Relaxed structures from a DFT study of amorphous OsSi; melt-quenched

They can include metastable forms, forms that only their symmetry keeps from distorting, and reference structures, such as a clean host or a free molecule. Many lattices were held, and may come from another functional. Learned potentials proposed many of the starting structures, and made any amorphous part.

A cell of the glass (70 Os and 70 Si atoms), relaxed in PBEsol with its volume free:
140
Lattice="12.5529 0 0 0 12.5529 0 0 0 12.5529" pbc="T T T"
Si 10.284 5.002 0.129
Si 3.278 10.59 0.071
Si 6.344 8.894 0.284
Os 11.47 8.869 0.405
Os 0.07 5.147 0.537
Os 8.882 3.218 0.727
Os 9.487 0.432 0.832
Os 0.659 2.412 0.776
Si 5.52 2.739 0.821
Os 1.321 7.681 0.769
Os 1.002 10.461 0.782
Os 7.488 6.926 0.934
Si 8.988 8.835 0.942
Si 5.212 6.325 0.961
Os 5.199 10.615 1.417
Si 10.927 2.263 1.536
Si 7.338 12.385 1.578
Si 3.241 1.821 1.715
Si 11.394 6.939 1.696
Si 0.689 0.243 1.796
Os 6.718 4.511 1.829
Os 2.408 4.07 2.019
Os 3.289 6.627 2.212
Os 11.419 11.239 2.319
Os 5.349 0.629 2.387
Os 2.875 9.267 2.383
Os 8.761 10.73 2.418
Os 2.981 12.014 2.427
Os 10.599 4.811 2.644
Si 0.15 3.564 2.762
Si 4.542 4.634 2.93
Si 8.513 5.934 2.873
Os 0.103 8.772 2.874
Si 6.793 9.328 2.959
Si 9.796 0.516 3.167
Os 0.626 5.89 3.22
Si 6.464 2.412 3.322
Os 8.636 3.198 3.447
Si 1.301 10.759 3.383
Os 6.222 6.931 3.451
Os 1.563 1.744 3.599
Si 10.31 9.575 3.802
Si 7.056 11.767 3.879
Os 10.646 7.225 4.034
Si 4.427 8.34 4.033
Os 4.733 10.83 4.036
Si 12.215 0.302 4.131
Os 11.032 2.379 4.138
Si 2.088 7.552 4.07
Si 3.93 1.178 4.207
Si 2.046 4.283 4.494
Os 6.432 4.447 4.547
Si 8.373 7.644 4.775
Os 3.945 5.891 4.921
Si 11.685 4.866 4.978
Os 8.667 0.89 5.244
Os 9.105 5.281 5.199
Os 12.448 10.738 5.185
Os 2.462 12.102 5.198
Si 12.492 8.241 5.365
Os 6.423 8.95 5.413
Os 2.671 9.412 5.499
Si 8.044 3.123 5.823
Si 6.074 6.616 5.949
Si 10.332 11.642 5.978
Si 1.997 1.766 6.059
Os 6.455 11.735 6.102
Os 1.573 6.685 6.247
Os 10.357 9.131 6.167
Si 5.004 3.707 6.285
Os 0.015 3.014 6.388
Si 8.201 10.055 6.358
Os 4.379 1.309 6.529
Si 10.429 1.83 6.488
Os 11.141 6.534 6.632
Si 4.179 11.323 6.708
Os 2.662 4.055 6.793
Si 4.413 8.551 6.928
Si 1.342 10.756 7.028
Si 6.869 1.272 7.094
Os 7.112 4.829 7.221
Os 8.354 7.399 7.191
Si 0.06 0.86 7.635
Si 9.574 4.982 7.594
Os 4.386 6.23 7.676
Si 2.108 8.314 7.832
Si 12.228 4.775 8.037
Si 11.545 10.445 8.067
Si 7.746 11.766 8.093
Os 2.357 0.076 8.216
Os 10.376 0.065 8.206
Os 5.851 10.058 8.18
Si 3.392 2.284 8.4
Os 10.667 2.936 8.549
Si 2.002 5.646 8.517
Si 6.307 7.618 8.532
Os 9.198 9.926 8.504
Os 5.786 2.765 8.597
Si 10.206 7.625 8.769
Os 0.166 7.06 8.889
Os 0.887 2.764 9.05
Si 8.167 3.452 9.047
Os 1.12 9.933 9.276
Si 3.724 10.973 9.25
Si 5.9 5.122 9.398
Os 8.023 1.118 9.491
Os 3.898 8.543 9.451
Os 8.326 5.785 9.602
Os 3.412 4.243 9.761
Si 11.757 1.089 9.945
Si 10.41 4.691 10.088
Si 7.362 9.38 10.176
Si 9.321 11.713 10.29
Si 2.294 1.347 10.42
Si 3.832 6.478 10.445
Si 11.888 8.938 10.488
Si 6.517 12.189 10.501
Si 5.394 2.447 10.895
Os 6.063 7.421 10.923
Si 0.984 11.585 10.895
Os 5.22 10.299 10.99
Os 10.772 6.789 11.07
Os 9.629 9.416 11.094
Si 0.788 6.55 11.155
Si 1.231 3.765 11.269
Si 9.262 1.83 11.379
Os 11.379 2.987 11.435
Si 1.792 9.024 11.393
Si 8.51 7.319 11.472
Os 5.277 4.769 11.704
Si 7.688 4.904 11.922
Os 12.012 0.276 12.123
Os 3.326 2.925 12.156
Os 6.974 1.193 12.254
Os 2.708 5.574 12.313
Os 7.674 10.934 12.276
Si 4.801 12.502 12.42
Os 2.33 0.271 12.452
Os 3.84 8.139 12.472
Si 10.529 11.053 12.536

A cell of the glass (70 Os and 70 Si atoms), relaxed in PBEsol with its volume free:
140
Lattice="12.5578 0 0 0 12.5578 0 0 0 12.5578" pbc="T T T"
Si 0.414 5.795 0.033
Si 1.669 11.847 0.003
Os 3.948 0.02 0.321
Os 11.343 7.708 0.49
Os 6.785 8.094 0.457
Os 8.664 4.28 0.823
Os 3.752 8.372 0.844
Si 6.858 10.72 0.835
Si 1.575 9.323 1.132
Si 3.285 6.061 1.247
Os 12.126 2.786 1.288
Si 11.92 0.479 1.397
Si 10.625 5.688 1.392
Os 1.854 1.337 1.528
Os 4.726 4.082 1.532
Os 1.84 4.214 1.517
Os 6.254 0.582 1.644
Si 8.881 9.59 1.645
Si 6.944 2.935 1.712
Si 7.693 6.194 1.923
Si 4.256 1.772 2.041
Os 1.166 7.067 1.991
Si 8.693 0.751 2.105
Si 11.572 9.429 2.091
Os 4.971 10.609 2.221
Os 0.646 11.206 2.193
Os 10.284 11.476 2.201
Os 5.442 6.72 2.314
Si 10.069 3.167 2.44
Si 2.921 11.785 2.572
Os 12.277 4.923 2.989
Os 7.666 11.241 3.071
Os 7.164 8.619 3.163
Os 11.362 7.446 3.356
Os 9.448 5.246 3.459
Os 2.287 9.094 3.546
Si 4.682 8.73 3.573
Os 3.007 2.853 3.703
Si 2.298 5.167 3.65
Os 10.183 1.312 3.837
Si 4.859 4.814 3.805
Os 0.618 0.998 3.942
Os 5.946 2.693 3.902
Si 5.725 12.344 3.894
Si 8.986 7.456 4.197
Os 9.672 9.743 4.219
Si 11.401 11.838 4.26
Si 11.964 3.014 4.444
Si 7.576 4.284 4.425
Si 1.313 11.045 4.583
Os 3.916 6.756 4.705
Si 0.07 8.878 4.697
Si 2.896 0.805 4.768
Os 1.085 6.751 4.758
Si 8.082 1.8 4.928
Si 6.478 6.928 4.911
Os 3.825 11.208 4.98
Si 11.234 5.595 5.095
Si 7.345 10.231 5.173
Os 8.79 12.181 5.638
Os 9.885 3.434 5.705
Si 4.397 2.874 5.845
Si 2.757 8.549 5.882
Os 5.517 8.921 5.868
Os 5.725 0.835 6.001
Os 1.214 2.597 6.021
Os 8.422 5.923 6.05
Os 2.496 4.591 6.051
Os 10.661 7.92 6.115
Os 11.97 10.514 6.156
Os 11.404 0.77 6.27
Si 9.618 9.991 6.542
Os 1.518 12.412 6.535
Os 7.079 3.23 6.687
Si 0.596 5.815 7.028
Si 4.124 6.479 6.995
Si 3.753 0.132 7.15
Si 11.856 3.381 7.187
Os 0.688 8.261 7.274
Si 4.687 10.531 7.362
Si 7.54 0.22 7.526
Si 6.632 5.41 7.521
Os 10.795 5.503 7.462
Si 8.658 7.979 7.522
Os 9.36 1.611 7.672
Os 7.542 10.219 7.749
Os 4.453 4.099 7.957
Si 8.986 3.994 8.098
Si 1.823 10.349 8.074
Os 10.237 11.716 8.073
Si 5.53 2.075 8.193
Os 3.561 8.606 8.233
Si 5.986 8.498 8.35
Os 0.791 1.873 8.441
Si 12.544 12.232 8.442
Os 2.442 5.897 8.58
Si 11.964 9.893 8.619
Os 5.558 12.32 8.727
Os 10.795 7.887 8.825
Si 2.415 3.515 9.09
Os 8.317 6.229 9.103
Os 5.342 6.407 9.191
Os 0.173 4.568 9.493
Si 9.297 9.71 9.478
Os 6.73 3.857 9.57
Si 0.557 7.095 9.58
Si 11.518 2.511 9.81
Si 10.727 5.875 9.912
Os 8.492 12.424 9.961
Si 1.948 0.502 10.054
Os 9.218 2.558 10.083
Si 6.522 10.326 10.085
Si 6.911 1.586 10.174
Si 2.699 9.448 10.358
Os 0.856 10.915 10.409
Si 10.837 12.148 10.403
Si 4.237 0.6 10.554
Si 4.564 4.154 10.593
Si 3.154 7.028 10.584
Os 4.938 8.625 10.848
Si 7 7.104 10.886
Si 11.664 8.857 10.943
Si 8.653 4.733 10.997
Os 2.339 4.766 11.261
Os 12.556 0.916 11.491
Os 6.345 12.213 11.612
Si 0.522 3.295 11.664
Os 8.422 10.17 11.661
Os 10.975 4.584 11.822
Os 1.279 7.97 11.76
Os 5.432 2.202 11.987
Os 4.969 6.182 12.12
Si 10.397 2.257 12.255
Si 6.518 4.398 12.297
Si 9.153 8.018 12.292
Si 4.572 10.427 12.321
Os 11.38 10.844 12.313
Os 8.165 1.504 12.409
Si 3.16 2.835 12.519
Si 9.4 12.103 12.523
